Relaxed crystal structures

TiCu2 (Cmcm), relaxed in r2SCAN:
{"group": "Cmcm", "cell": {"a": 7.958, "b": 4.523, "c": 4.374}, "sites": [["Ti", "4c", 0, 0.2044, 0.25], ["Cu", "8g", 0.1733, 0.6871, 0.25]]}

Fe5Al8 (I-43m), relaxed in r2SCAN:
{"group": "I-43m", "cell": {"a": 8.81}, "sites": [["Fe", "8c", 0.1688, 0.1688, 0.1688], ["Fe", "12e", 0.3593, 0, 0], ["Al", "8c", 0.3944, 0.3944, 0.3944], ["Al", "24g", 0.1893, 0.1893, 0.4621]]}

Hf6Co23 (Fm-3m), relaxed in r2SCAN:
{"group": "Fm-3m", "cell": {"a": 11.414}, "sites": [["Hf", "24e", 0.2902, 0, 0], ["Co", "4a", 0, 0, 0], ["Co", "24d", 0, 0.25, 0.25], ["Co", "32f", 0.1218, 0.1218, 0.1218], ["Co", "32f", 0.3265, 0.3265, 0.3265]]}

Fe5Co2 (R-3m), relaxed in r2SCAN:
{"group": "R-3m", "cell": {"a": 4.011, "c": 17.337}, "sites": [["Fe", "3a", 0, 0, 0], ["Fe", "6c", 0, 0, 0.1447], ["Fe", "6c", 0, 0, 0.4271], ["Co", "6c", 0, 0, 0.2857]]}
